Relaxed structures from a DFT study of Sb on Cu's site at the 1/2⟨110⟩ 60° dislocation in Cu (Fm-3m)

They can include metastable forms and reference structures, such as a clean host or a free molecule. Learned potentials proposed many of the starting structures, and made any amorphous part.

The defect in the dipole's cell (Cu629Sb), relaxed in PBEsol with the first 426 atoms held:
630
Lattice="38.3183 0 -0.6299 1.134 24.7042 0.6525 0 0 7.559" pbc="T T T"
Cu 18.339 0.992 -0.262
Cu 37.302 9.267 -0.253
Cu 22.832 0.849 -0.23
Cu 27.319 0.823 -0.156
Cu 19.851 2.97 -0.183
Cu 34.447 11.239 -0.177
Cu 31.819 0.883 -0.057
Cu 24.316 2.868 -0.147
Cu 28.772 2.868 -0.083
Cu 25.798 4.902 -0.086
Cu 21.376 4.965 -0.121
Cu 16.905 5.121 -0.135
Cu 22.924 6.986 -0.073
Cu 27.272 6.958 -0.053
Cu 31.613 7.018 -0.056
Cu 18.603 7.118 -0.092
Cu 35.933 7.139 -0.117
Cu 33.022 9.123 -0.106
Cu 30.176 11.139 -0.064
Cu 31.607 13.244 -0.091
Cu 33.232 2.956 -0.027
Cu 37.722 3.107 0.033
Cu 30.205 4.933 -0.049
Cu 34.618 5.036 -0.019
Cu 24.434 9.028 -0.037
Cu 28.729 9.04 -0.048
Cu 20.152 9.137 -0.045
Cu 25.911 11.092 -0.016
Cu 21.645 11.161 -0.004
Cu 23.115 13.19 0.03
Cu 27.36 13.18 -0.005
Cu 28.777 15.287 0.007
Cu 30.151 17.4 0.036
Cu 24.568 15.238 0.063
Cu 20.353 15.375 0.083
Cu 25.974 17.339 0.115
Cu 21.868 17.389 0.132
Cu 24.024 19.441 0.17
Cu 28.649 19.459 0.201
Cu 1.882 7.311 0.271
Cu 25.514 21.459 0.269
Cu 22.476 23.546 0.329
Cu 30.078 21.494 0.379
Cu 26.986 23.493 0.387
Cu 31.522 23.528 0.525
Cu 0.779 5.183 0.729
Cu 3.948 3.23 0.837
Cu 20.588 0.906 1.011
Cu 16.083 1.089 0.986
Cu 11.574 1.232 0.953
Cu 8.514 3.272 1.002
Cu 5.376 5.264 1.049
Cu 25.073 0.823 1.06
Cu 22.087 2.905 1.091
Cu 26.544 2.857 1.143
Cu 17.604 3.058 1.067
Cu 13.071 3.241 1.051
Cu 19.151 5.034 1.129
Cu 14.624 5.216 1.125
Cu 9.965 5.306 1.124
Cu 38.073 7.225 1.056
Cu 35.164 9.186 1.094
Cu 33.741 13.292 1.095
Cu 29.57 0.842 1.157
Cu 34.068 0.947 1.237
Cu 31.001 2.902 1.207
Cu 23.59 4.921 1.154
Cu 28.002 4.907 1.194
Cu 32.408 4.977 1.225
Cu 20.756 7.04 1.176
Cu 25.098 6.959 1.198
Cu 29.444 6.98 1.209
Cu 33.777 7.071 1.185
Cu 16.478 7.215 1.163
Cu 8.213 7.37 1.197
Cu 12.332 7.409 1.169
Cu 26.582 9.021 1.222
Cu 22.288 9.067 1.22
Cu 30.876 9.075 1.191
Cu 18.027 9.23 1.212
Cu 13.807 9.441 1.219
Cu 28.043 11.108 1.226
Cu 32.311 11.181 1.15
Cu 29.481 13.21 1.22
Cu 30.89 15.311 1.211
Cu 32.265 17.403 1.168
Cu 35.471 3.026 1.258
Cu 36.843 5.107 1.274
Cu 23.778 11.107 1.253
Cu 19.519 11.247 1.256
Cu 15.279 11.455 1.26
Cu 25.239 13.164 1.277
Cu 20.992 13.262 1.296
Cu 16.753 13.47 1.3
Cu 22.46 15.28 1.336
Cu 26.672 15.254 1.301
Cu 18.243 15.485 1.344
Cu 4.005 7.338 1.35
Cu 23.921 17.324 1.386
Cu 28.05 17.378 1.352
Cu 19.789 17.499 1.393
Cu 15.524 17.684 1.382
Cu 26.353 19.438 1.435
Cu 21.692 19.502 1.432
Cu 17.148 19.687 1.429
Cu 30.935 19.482 1.532
Cu 23.237 21.484 1.509
Cu 18.7 21.659 1.49
Cu 14.21 21.822 1.469
Cu 15.713 23.815 1.548
Cu 27.796 21.473 1.567
Cu 24.729 23.501 1.611
Cu 20.22 23.628 1.573
Cu 32.362 21.517 1.75
Cu 29.252 23.505 1.707
Cu 33.785 23.576 1.852
Cu 1.669 3.186 1.986
Cu 13.827 1.177 2.232
Cu 6.231 3.251 2.2
Cu 3.078 5.236 2.17
Cu 22.832 0.849 2.29
Cu 18.339 0.992 2.257
Cu 19.851 2.97 2.336
Cu 15.343 3.156 2.32
Cu 10.794 3.279 2.294
Cu 37.302 9.267 2.267
Cu 34.447 11.239 2.343
Cu 27.319 0.823 2.363
Cu 24.316 2.868 2.373
Cu 28.772 2.868 2.437
Cu 25.798 4.902 2.434
Cu 21.376 4.965 2.399
Cu 16.905 5.121 2.384
Cu 7.662 5.286 2.365
Cu 12.299 5.29 2.387
Cu 22.924 6.986 2.447
Cu 18.603 7.118 2.427
Cu 35.933 7.139 2.403
Cu 14.389 7.326 2.424
Cu 10.282 7.41 2.438
Cu 33.022 9.123 2.414
Cu 31.607 13.244 2.429
Cu 33.018 15.344 2.383
Cu 31.819 0.883 2.463
Cu 33.232 2.956 2.492
Cu 30.205 4.933 2.47
Cu 34.618 5.036 2.501
Cu 27.272 6.958 2.466
Cu 31.613 7.018 2.463
Cu 6.117 7.343 2.503
Cu 24.434 9.028 2.483
Cu 28.729 9.04 2.472
Cu 20.152 9.137 2.475
Cu 15.915 9.339 2.473
Cu 11.7 9.499 2.49
Cu 25.911 11.092 2.504
Cu 30.176 11.139 2.456
Cu 21.645 11.161 2.515
Cu 17.398 11.351 2.517
Cu 13.156 11.537 2.525
Cu 23.115 13.19 2.549
Cu 27.36 13.18 2.514
Cu 28.777 15.287 2.526
Cu 37.722 3.107 2.552
Cu 18.872 13.364 2.558
Cu 14.627 13.561 2.56
Cu 24.568 15.238 2.583
Cu 20.353 15.375 2.603
Cu 16.121 15.583 2.602
Cu 25.974 17.339 2.635
Cu 30.151 17.4 2.555
Cu 21.868 17.389 2.652
Cu 17.672 17.601 2.65
Cu 24.025 19.441 2.689
Cu 28.649 19.459 2.72
Cu 19.401 19.596 2.692
Cu 14.919 19.76 2.68
Cu 16.449 21.751 2.742
Cu 1.882 7.311 2.79
Cu 25.514 21.459 2.788
Cu 20.964 21.561 2.758
Cu 22.476 23.546 2.849
Cu 17.964 23.725 2.821
Cu 13.468 23.881 2.791
Cu 30.078 21.494 2.898
Cu 26.986 23.493 2.907
Cu 31.522 23.528 3.045
Cu 0.779 5.183 3.249
Cu 3.948 3.23 3.357
Cu 20.588 0.906 3.531
Cu 16.083 1.089 3.505
Cu 11.574 1.232 3.472
Cu 8.514 3.272 3.521
Cu 25.073 0.823 3.579
Cu 22.087 2.905 3.61
Cu 17.604 3.058 3.587
Cu 13.071 3.241 3.571
Cu 19.151 5.034 3.649
Cu 14.624 5.216 3.644
Cu 5.376 5.264 3.569
Cu 9.965 5.306 3.644
Cu 38.073 7.225 3.576
Cu 35.164 9.186 3.614
Cu 33.741 13.292 3.615
Cu 29.57 0.842 3.676
Cu 26.544 2.857 3.662
Cu 31.001 2.902 3.727
Cu 23.59 4.921 3.674
Cu 28.002 4.907 3.713
Cu 32.408 4.977 3.744
Cu 20.756 7.04 3.696
Cu 25.098 6.959 3.718
Cu 29.444 6.98 3.729
Cu 33.777 7.071 3.705
Cu 16.478 7.215 3.683
Cu 8.213 7.37 3.717
Cu 12.332 7.409 3.689
Cu 26.582 9.021 3.741
Cu 22.288 9.067 3.739
Cu 30.876 9.075 3.711
Cu 18.027 9.23 3.732
Cu 13.807 9.441 3.739
Cu 28.043 11.108 3.746
Cu 32.311 11.181 3.669
Cu 29.481 13.21 3.74
Cu 30.89 15.311 3.731
Cu 32.265 17.403 3.688
Cu 34.068 0.947 3.757
Cu 35.471 3.026 3.777
Cu 36.843 5.107 3.793
Cu 23.778 11.107 3.772
Cu 19.519 11.247 3.776
Cu 15.279 11.455 3.779
Cu 25.239 13.164 3.796
Cu 20.992 13.262 3.816
Cu 16.753 13.47 3.819
Cu 26.672 15.254 3.821
Cu 4.005 7.338 3.87
Cu 22.46 15.28 3.855
Cu 18.243 15.485 3.864
Cu 23.921 17.324 3.905
Cu 28.05 17.378 3.872
Cu 19.789 17.499 3.913
Cu 15.524 17.684 3.902
Cu 17.148 19.687 3.948
Cu 26.353 19.438 3.955
Cu 21.692 19.502 3.951
Cu 23.237 21.484 4.028
Cu 18.7 21.659 4.01
Cu 14.21 21.822 3.989
Cu 30.935 19.482 4.052
Cu 27.796 21.473 4.087
Cu 24.729 23.501 4.13
Cu 20.22 23.628 4.093
Cu 15.713 23.815 4.068
Cu 29.252 23.505 4.226
Cu 32.362 21.517 4.27
Cu 33.785 23.576 4.372
Cu 1.669 3.186 4.505
Cu 6.231 3.251 4.719
Cu 3.078 5.236 4.69
Cu 22.832 0.849 4.81
Cu 18.339 0.992 4.777
Cu 13.827 1.177 4.751
Cu 15.343 3.156 4.84
Cu 10.794 3.279 4.814
Cu 37.302 9.267 4.786
Cu 27.319 0.823 4.883
Cu 24.316 2.868 4.892
Cu 19.851 2.97 4.856
Cu 21.376 4.965 4.919
Cu 16.905 5.121 4.904
Cu 7.662 5.286 4.885
Cu 12.299 5.29 4.907
Cu 18.603 7.118 4.947
Cu 35.933 7.139 4.922
Cu 14.389 7.326 4.943
Cu 33.022 9.123 4.934
Cu 34.447 11.239 4.862
Cu 31.607 13.244 4.948
Cu 33.018 15.344 4.902
Cu 31.819 0.883 4.982
Cu 28.772 2.868 4.956
Cu 33.232 2.956 5.012
Cu 25.798 4.902 4.953
Cu 30.205 4.933 4.99
Cu 34.618 5.036 5.02
Cu 22.924 6.986 4.966
Cu 27.272 6.958 4.986
Cu 31.613 7.018 4.983
Cu 6.117 7.343 5.022
Cu 10.282 7.41 4.958
Cu 24.434 9.028 5.003
Cu 28.729 9.04 4.992
Cu 20.152 9.137 4.994
Cu 15.915 9.339 4.992
Cu 11.7 9.499 5.01
Cu 25.911 11.092 5.023
Cu 30.176 11.139 4.975
Cu 21.645 11.161 5.035
Cu 17.398 11.351 5.037
Cu 13.156 11.537 5.045
Cu 27.36 13.18 5.034
Cu 28.777 15.287 5.046
Cu 37.722 3.107 5.072
Cu 23.115 13.19 5.069
Cu 18.872 13.364 5.078
Cu 14.627 13.561 5.08
Cu 24.568 15.238 5.102
Cu 20.353 15.375 5.122
Cu 16.121 15.583 5.122
Cu 30.151 17.4 5.075
Cu 25.974 17.339 5.155
Cu 21.868 17.389 5.172
Cu 17.672 17.601 5.17
Cu 24.024 19.441 5.209
Cu 28.649 19.459 5.24
Cu 19.401 19.596 5.211
Cu 14.919 19.76 5.199
Cu 1.882 7.311 5.31
Cu 25.514 21.459 5.308
Cu 20.964 21.561 5.278
Cu 16.449 21.751 5.262
Cu 17.964 23.725 5.341
Cu 13.468 23.881 5.311
Cu 30.078 21.494 5.418
Cu 22.476 23.546 5.368
Cu 26.986 23.493 5.427
Cu 31.522 23.528 5.564
Cu 0.779 5.183 5.768
Cu 3.948 3.23 5.877
Cu 16.083 1.089 6.025
Cu 11.574 1.232 5.992
Cu 8.514 3.272 6.041
Cu 25.073 0.823 6.099
Cu 20.588 0.906 6.05
Cu 22.087 2.905 6.13
Cu 17.604 3.058 6.107
Cu 13.071 3.241 6.09
Cu 5.376 5.264 6.088
Cu 38.073 7.225 6.096
Cu 35.164 9.186 6.133
Cu 33.741 13.292 6.134
Cu 29.57 0.842 6.196
Cu 26.544 2.857 6.182
Cu 31.001 2.902 6.247
Cu 23.59 4.921 6.194
Cu 28.002 4.907 6.233
Cu 19.151 5.034 6.168
Cu 14.624 5.216 6.164
Cu 9.965 5.306 6.164
Cu 20.756 7.04 6.215
Cu 25.098 6.959 6.237
Cu 29.444 6.98 6.249
Cu 33.777 7.071 6.224
Cu 16.478 7.215 6.202
Cu 8.213 7.37 6.236
Cu 12.332 7.409 6.209
Cu 30.876 9.075 6.231
Cu 32.311 11.181 6.189
Cu 32.265 17.403 6.207
Cu 34.068 0.947 6.277
Cu 35.471 3.026 6.297
Cu 32.408 4.977 6.264
Cu 36.843 5.107 6.313
Cu 26.582 9.021 6.261
Cu 22.288 9.067 6.259
Cu 18.027 9.23 6.251
Cu 13.807 9.441 6.258
Cu 23.778 11.107 6.292
Cu 28.043 11.108 6.265
Cu 19.519 11.247 6.296
Cu 15.279 11.455 6.299
Cu 25.239 13.164 6.316
Cu 29.481 13.21 6.259
Cu 20.992 13.262 6.335
Cu 16.753 13.47 6.339
Cu 26.672 15.254 6.34
Cu 30.89 15.311 6.251
Cu 4.005 7.338 6.389
Cu 22.46 15.28 6.375
Cu 18.243 15.485 6.384
Cu 23.921 17.324 6.425
Cu 28.05 17.378 6.392
Cu 19.789 17.499 6.433
Cu 15.524 17.684 6.422
Cu 26.353 19.438 6.475
Cu 21.692 19.502 6.471
Cu 17.148 19.687 6.468
Cu 23.237 21.484 6.548
Cu 18.7 21.659 6.53
Cu 14.21 21.822 6.509
Cu 30.935 19.482 6.572
Cu 27.796 21.473 6.606
Cu 24.729 23.501 6.65
Cu 20.22 23.628 6.614
Cu 15.713 23.815 6.588
Cu 29.252 23.505 6.746
Cu 32.362 21.517 6.789
Cu 33.785 23.576 6.892
Cu 1.669 3.186 7.025
Cu 6.231 3.251 7.239
Cu 3.078 5.236 7.209
Cu 13.827 1.177 7.271
Cu 10.794 3.279 7.334
Cu 15.343 3.156 7.359
Cu 7.662 5.286 7.405
Cu 12.299 5.29 7.426
Cu 33.018 15.344 7.422
Cu 6.117 7.343 7.542
Cu 14.389 7.326 7.463
Cu 10.282 7.41 7.478
Cu 15.915 9.339 7.512
Cu 11.7 9.499 7.53
Cu 17.398 11.351 7.556
Cu 13.156 11.537 7.565
Cu 18.872 13.364 7.599
Cu 14.627 13.561 7.599
Cu 16.121 15.583 7.641
Cu 17.672 17.601 7.689
Cu 19.401 19.596 7.732
Cu 14.919 19.76 7.72
Cu 20.964 21.561 7.798
Cu 16.449 21.751 7.781
Cu 13.468 23.881 7.83
Cu 17.964 23.725 7.86
Cu 36.318 1.03 0.007
Cu 33.234 19.515 0.436
Cu 34.634 21.573 0.59
Cu 36.04 23.652 0.635
Cu 2.516 1.186 0.718
Cu 37.753 19.655 0.661
Cu 39.133 21.745 0.673
Cu 36.501 17.536 0.843
Cu 7.056 1.243 0.867
Cu 38.003 13.441 0.908
Cu 36.58 11.312 0.998
Cu 35.147 15.405 1.005
Cu 9.597 9.49 1.249
Cu 5.382 9.424 1.327
Cu 6.796 11.516 1.325
Cu 11.034 11.572 1.276
Cu 8.237 13.625 1.323
Cu 12.499 13.623 1.303
Cu 5.43 15.587 1.32
Cu 9.709 15.718 1.333
Cu 13.991 15.658 1.338
Cu 2.42 17.687 1.324
Cu 6.929 17.768 1.307
Cu 3.844 19.853 1.293
Cu 2.225 23.827 1.326
Cu 2.532 11.45 1.442
Cu 3.965 13.539 1.389
Cu 1.088 15.563 1.445
Cu 11.207 17.78 1.36
Cu 8.318 19.849 1.364
Cu 12.712 19.813 1.406
Cu 5.295 21.875 1.354
Cu 9.765 21.89 1.421
Cu 6.734 23.916 1.413
Cu 1.118 9.349 1.524
Cu 11.231 23.917 1.506
Cu 0.255 1.116 1.93
Cu 35.518 19.576 1.855
Cu 36.892 21.657 1.903
Cu 38.294 23.741 1.926
Cu 38.631 17.617 2.029
Cu 4.786 1.225 2.052
Cu 9.321 1.251 2.181
Cu 38.713 11.39 2.164
Cu 37.275 15.487 2.158
Cu 34.383 17.446 2.241
Cu 35.872 13.359 2.262
Cu 36.318 1.03 2.526
Cu 7.494 9.452 2.539
Cu 4.667 11.482 2.633
Cu 8.914 11.56 2.555
Cu 6.107 13.57 2.609
Cu 10.366 13.646 2.569
Cu 7.572 15.687 2.598
Cu 11.851 15.704 2.593
Sb 4.677 17.736 2.605
Cu 13.368 17.744 2.632
Cu 9.05 17.789 2.61
Cu 1.642 19.738 2.578
Cu 10.514 19.844 2.648
Cu 6.146 19.895 2.609
Cu 3.051 21.831 2.588
Cu 7.548 21.904 2.648
Cu 4.48 23.888 2.624
Cu 3.255 9.398 2.669
Cu 1.815 13.495 2.718
Cu 3.213 15.552 2.655
Cu 11.988 21.87 2.71
Cu 8.991 23.929 2.725
Cu 33.234 19.515 2.955
Cu 34.634 21.573 3.109
Cu 2.516 1.186 3.239
Cu 37.754 19.655 3.182
Cu 39.134 21.746 3.194
Cu 36.04 23.653 3.154
Cu 7.057 1.243 3.387
Cu 38.004 13.44 3.43
Cu 36.502 17.536 3.363
Cu 36.58 11.312 3.518
Cu 35.148 15.405 3.525
Cu 5.381 9.424 3.848
Cu 9.597 9.491 3.768
Cu 6.796 11.517 3.845
Cu 11.034 11.573 3.795
Cu 8.237 13.626 3.843
Cu 12.499 13.623 3.821
Cu 2.225 23.827 3.845
Cu 3.963 13.538 3.918
Cu 5.425 15.589 3.909
Cu 9.709 15.718 3.852
Cu 13.991 15.658 3.857
Cu 2.425 17.683 3.919
Cu 6.93 17.767 3.903
Cu 11.207 17.78 3.88
Cu 8.317 19.849 3.891
Cu 12.712 19.813 3.926
Cu 3.846 19.854 3.888
Cu 5.297 21.875 3.879
Cu 9.765 21.89 3.943
Cu 6.737 23.916 3.934
Cu 1.119 9.348 4.045
Cu 2.532 11.449 3.963
Cu 1.091 15.56 3.971
Cu 11.23 23.917 4.026
Cu 0.255 1.117 4.449
Cu 35.516 19.576 4.374
Cu 36.89 21.657 4.421
Cu 38.292 23.742 4.445
Cu 4.785 1.222 4.573
Cu 38.631 17.621 4.555
Cu 9.319 1.249 4.7
Cu 38.715 11.394 4.683
Cu 37.279 15.491 4.679
Cu 35.874 13.361 4.783
Cu 34.382 17.446 4.761
Cu 36.318 1.03 5.046
Cu 7.495 9.451 5.058
Cu 8.915 11.558 5.074
Cu 6.111 13.572 5.135
Cu 10.368 13.645 5.086
Cu 7.572 15.687 5.123
Cu 11.853 15.704 5.111
Cu 9.05 17.782 5.137
Cu 1.644 19.737 5.102
Cu 6.094 19.826 5.14
Cu 3.045 21.83 5.115
Cu 4.478 23.883 5.145
Cu 3.255 9.401 5.19
Cu 4.668 11.487 5.153
Cu 1.825 13.512 5.238
Cu 3.245 15.614 5.182
Cu 4.671 17.726 5.186
Cu 13.369 17.744 5.151
Cu 10.509 19.84 5.168
Cu 7.527 21.88 5.168
Cu 11.984 21.868 5.231
Cu 8.984 23.921 5.244
Cu 33.233 19.515 5.475
Cu 34.634 21.573 5.629
Cu 37.751 19.658 5.701
Cu 39.129 21.746 5.713
Cu 36.04 23.652 5.674
Cu 2.516 1.185 5.758
Cu 7.053 1.238 5.906
Cu 38.009 13.446 5.949
Cu 36.499 17.538 5.882
Cu 36.582 11.314 6.037
Cu 35.148 15.406 6.044
Cu 9.597 9.49 6.288
Cu 11.033 11.573 6.315
Cu 12.497 13.623 6.342
Cu 5.382 9.424 6.367
Cu 6.798 11.514 6.364
Cu 3.969 13.556 6.433
Cu 8.243 13.623 6.362
Cu 5.417 15.649 6.395
Cu 9.714 15.712 6.372
Cu 13.991 15.658 6.377
Cu 2.477 17.691 6.401
Cu 6.868 17.758 6.385
Cu 11.209 17.777 6.399
Cu 3.862 19.793 6.37
Cu 8.3 19.834 6.407
Cu 12.711 19.813 6.445
Cu 5.286 21.857 6.396
Cu 2.222 23.828 6.365
Cu 2.533 11.459 6.483
Cu 1.098 15.573 6.488
Cu 9.753 21.882 6.462
Cu 6.73 23.904 6.452
Cu 11.226 23.914 6.545
Cu 1.119 9.351 6.564
Cu 35.515 19.577 6.894
Cu 36.89 21.657 6.943
Cu 0.255 1.117 6.969
Cu 38.292 23.742 6.965
Cu 4.784 1.222 7.09
Cu 38.626 17.622 7.06
Cu 9.318 1.248 7.22
Cu 38.715 11.395 7.203
Cu 37.276 15.491 7.197
Cu 35.873 13.361 7.3
Cu 34.382 17.446 7.281
Cu 7.494 9.451 7.578
Cu 8.915 11.557 7.594
Cu 6.113 13.571 7.64
Cu 10.367 13.645 7.61
Cu 7.573 15.688 7.632
Cu 11.853 15.704 7.633
Cu 4.671 17.731 7.586
Cu 9.052 17.782 7.642
Cu 1.644 19.736 7.612
Cu 6.094 19.829 7.638
Cu 3.044 21.83 7.619
Cu 3.255 9.401 7.707
Cu 4.669 11.487 7.671
Cu 3.246 15.616 7.681
Cu 13.369 17.744 7.671
Cu 10.51 19.84 7.686
Cu 7.526 21.88 7.688
Cu 11.985 21.868 7.749
Cu 4.477 23.883 7.663
Cu 1.825 13.514 7.756
Cu 8.982 23.92 7.764

The defect in the perfect supercell (Cu242Sb), relaxed in PBEsol with the first 39 atoms held:
243
Lattice="19.6389 0 1.2598 10.9105 18.5157 1.2598 0 0 7.559" pbc="T T T"
Cu 6.546 6.172 1.26
Cu 8.001 8.229 1.26
Cu 7.274 4.115 2.52
Cu 8.728 6.172 2.52
Cu 5.819 8.229 2.52
Cu 10.183 8.229 2.52
Cu 23.276 8.229 2.52
Cu 16.002 10.287 2.52
Cu 20.366 10.287 2.52
Cu 17.457 12.344 2.52
Cu 18.912 14.401 2.52
Cu 6.546 6.172 3.78
Cu 8.001 8.229 3.78
Cu 18.184 10.287 3.78
Cu 19.639 12.344 3.78
Cu 7.274 4.115 5.039
Cu 8.728 6.172 5.039
Cu 5.819 8.229 5.039
Cu 10.183 8.229 5.039
Cu 23.276 8.229 5.039
Cu 16.002 10.287 5.039
Cu 20.366 10.287 5.039
Cu 17.457 12.344 5.039
Cu 18.912 14.401 5.039
Cu 6.546 6.172 6.299
Cu 8.001 8.229 6.299
Cu 18.184 10.287 6.299
Cu 19.639 12.344 6.299
Cu 7.274 4.115 7.559
Cu 8.728 6.172 7.559
Cu 5.819 8.229 7.559
Cu 10.183 8.229 7.559
Cu 23.276 8.229 7.559
Cu 16.002 10.287 7.559
Cu 20.366 10.287 7.559
Cu 17.457 12.344 7.559
Cu 18.912 14.401 7.559
Cu 18.184 10.287 8.819
Cu 19.639 12.344 8.819
Cu 0.088 -0.002 0.035
Cu 6.552 0 1.259
Cu 10.892 -0.001 1.26
Cu 15.19 0.001 1.298
Cu 3.652 2.059 1.261
Cu 8.002 2.059 1.26
Cu 12.35 2.06 1.26
Cu 16.697 2.137 1.295
Cu 5.096 4.115 1.261
Cu 9.453 4.116 1.259
Cu 13.811 4.126 1.259
Cu 10.908 6.173 1.259
Cu 15.27 6.189 1.259
Cu 12.365 8.228 1.258
Cu 9.456 10.278 1.261
Cu 13.821 10.287 1.258
Cu 10.915 12.326 1.26
Cu 12.374 14.39 1.26
Cu 4.385 -0.001 2.52
Cu 8.722 0 2.519
Cu 13.057 0.004 2.527
Cu 1.467 2.053 2.518
Cu 5.828 2.058 2.52
Cu 10.175 2.058 2.519
Cu 14.521 2.076 2.524
Cu 18.92 2.07 2.528
Cu 2.911 4.113 2.519
Cu 11.631 4.117 2.517
Cu 15.986 4.148 2.525
Cu 20.369 4.117 2.519
Cu 4.364 6.171 2.519
Cu 13.088 6.179 2.518
Cu 17.454 6.188 2.52
Cu 21.822 6.173 2.519
Cu 14.544 8.237 2.518
Cu 18.912 8.235 2.521
Cu 7.273 10.282 2.521
Cu 11.641 10.278 2.518
Cu 24.728 10.283 2.52
Cu 8.73 12.328 2.521
Cu 13.097 12.337 2.518
Cu 21.818 12.341 2.52
Cu 26.183 12.332 2.521
Cu 10.199 14.367 2.528
Cu 14.554 14.399 2.518
Cu 23.265 14.395 2.521
Cu 27.639 14.372 2.525
Cu 11.666 16.44 2.524
Cu 24.705 16.448 2.524
Cu 16.01 16.458 2.519
Cu 20.357 16.457 2.519
Cu 13.13 18.512 2.527
Cu 17.455 0 2.581
Cu 29.125 16.378 2.559
Cu 6.553 0 3.78
Cu 10.89 0.001 3.779
Cu 15.248 0.011 3.78
Cu 3.652 2.059 3.778
Cu 8.002 2.058 3.779
Cu 12.346 2.065 3.779
Cu 16.711 2.08 3.777
Cu 5.095 4.116 3.778
Cu 9.454 4.114 3.779
Cu 13.805 4.128 3.779
Cu 18.177 4.125 3.777
Cu 10.909 6.172 3.779
Cu 15.267 6.193 3.779
Cu 19.637 6.173 3.778
Cu 12.364 8.229 3.78
Cu 16.727 8.238 3.779
Cu 21.093 8.228 3.779
Cu 9.457 10.278 3.78
Cu 13.821 10.287 3.779
Cu 22.547 10.285 3.78
Cu 10.918 12.323 3.78
Cu 15.276 12.344 3.78
Cu 24.001 12.342 3.78
Cu 12.38 14.387 3.78
Cu 16.731 14.402 3.78
Cu 21.09 14.399 3.781
Cu 25.456 14.397 3.781
Cu 26.903 16.444 3.793
Cu 13.839 16.45 3.78
Cu 18.184 16.458 3.78
Cu 22.533 16.457 3.781
Cu 10.937 18.504 3.778
Cu 0.085 -0.001 5.001
Cu 4.383 0.002 5.039
Cu 8.723 0 5.04
Cu 13.056 0.004 5.032
Cu 17.459 0 4.978
Cu 1.481 2.068 5.034
Cu 5.828 2.059 5.039
Cu 10.175 2.058 5.04
Cu 14.52 2.076 5.034
Cu 18.921 2.071 5.025
Cu 2.92 4.12 5.037
Cu 11.631 4.117 5.04
Cu 15.987 4.148 5.031
Cu 20.368 4.118 5.037
Cu 4.367 6.174 5.039
Cu 13.088 6.179 5.041
Cu 17.455 6.188 5.037
Cu 21.822 6.173 5.039
Cu 14.544 8.238 5.041
Cu 18.912 8.234 5.038
Cu 7.273 10.281 5.038
Cu 11.641 10.278 5.041
Cu 24.73 10.287 5.04
Cu 8.731 12.328 5.039
Cu 13.097 12.337 5.041
Cu 21.821 12.344 5.04
Cu 26.186 12.343 5.04
Cu 10.199 14.367 5.034
Cu 14.554 14.398 5.041
Cu 23.274 14.403 5.04
Cu 27.647 14.39 5.041
Cu 11.665 16.439 5.035
Cu 29.114 16.436 5.042
Cu 16.011 16.457 5.04
Cu 20.358 16.458 5.039
Cu 24.719 16.463 5.04
Cu 13.129 18.512 5.032
Cu 2.218 0.003 6.298
Cu 6.552 0 6.299
Cu 15.188 0.002 6.263
Cu 3.656 2.063 6.298
Cu 8.002 2.058 6.299
Cu 12.35 2.059 6.299
Cu 16.699 2.137 6.26
Cu 5.099 4.118 6.299
Cu 9.453 4.116 6.299
Cu 13.811 4.126 6.298
Cu 18.185 4.143 6.293
Cu 10.908 6.173 6.299
Cu 15.271 6.189 6.299
Cu 19.641 6.184 6.298
Cu 12.364 8.229 6.301
Cu 16.729 8.238 6.298
Cu 21.095 8.232 6.299
Cu 9.457 10.278 6.299
Cu 13.821 10.288 6.301
Cu 22.548 10.287 6.299
Cu 10.915 12.326 6.3
Cu 15.277 12.343 6.3
Cu 24.002 12.343 6.3
Cu 12.374 14.39 6.3
Cu 16.733 14.4 6.3
Cu 21.09 14.401 6.298
Cu 25.456 14.399 6.299
Cu 26.904 16.446 6.29
Cu 13.836 16.456 6.299
Cu 18.184 16.457 6.299
Cu 22.533 16.457 6.298
Cu 29.127 16.378 7.523
Cu 4.382 0.002 7.559
Cu 8.723 0 7.559
Sb 17.457 0 7.559
Cu 1.481 2.066 7.561
Cu 5.828 2.059 7.56
Cu 10.176 2.058 7.559
Cu 14.52 2.074 7.558
Cu 18.966 2.135 7.556
Cu 2.921 4.119 7.559
Cu 11.633 4.117 7.558
Cu 15.992 4.147 7.557
Cu 20.385 4.14 7.557
Cu 4.367 6.173 7.559
Cu 13.09 6.177 7.558
Cu 17.456 6.191 7.558
Cu 21.827 6.179 7.559
Cu 14.546 8.236 7.558
Cu 18.913 8.237 7.559
Cu 7.272 10.279 7.559
Cu 11.639 10.28 7.559
Cu 24.728 10.282 7.559
Cu 8.729 12.325 7.559
Cu 13.095 12.339 7.559
Cu 21.818 12.342 7.559
Cu 26.182 12.331 7.558
Cu 10.193 14.368 7.56
Cu 14.552 14.399 7.56
Cu 23.265 14.397 7.559
Cu 27.639 14.372 7.556
Cu 11.666 16.441 7.559
Cu 24.704 16.449 7.556
Cu 16.009 16.458 7.559
Cu 20.358 16.456 7.558
Cu 21.804 18.514 7.559
Cu 18.185 4.143 8.821
Cu 19.642 6.184 8.819
Cu 16.728 8.238 8.819
Cu 21.096 8.233 8.819
Cu 22.547 10.285 8.819
Cu 15.277 12.342 8.819
Cu 23.997 12.336 8.819
Cu 16.733 14.4 8.819
Cu 21.087 14.398 8.819
Cu 25.439 14.375 8.82
Cu 26.858 16.381 8.821
Cu 13.835 16.456 8.819
Cu 18.183 16.457 8.819
Cu 22.529 16.453 8.819
Cu 23.967 18.512 8.82
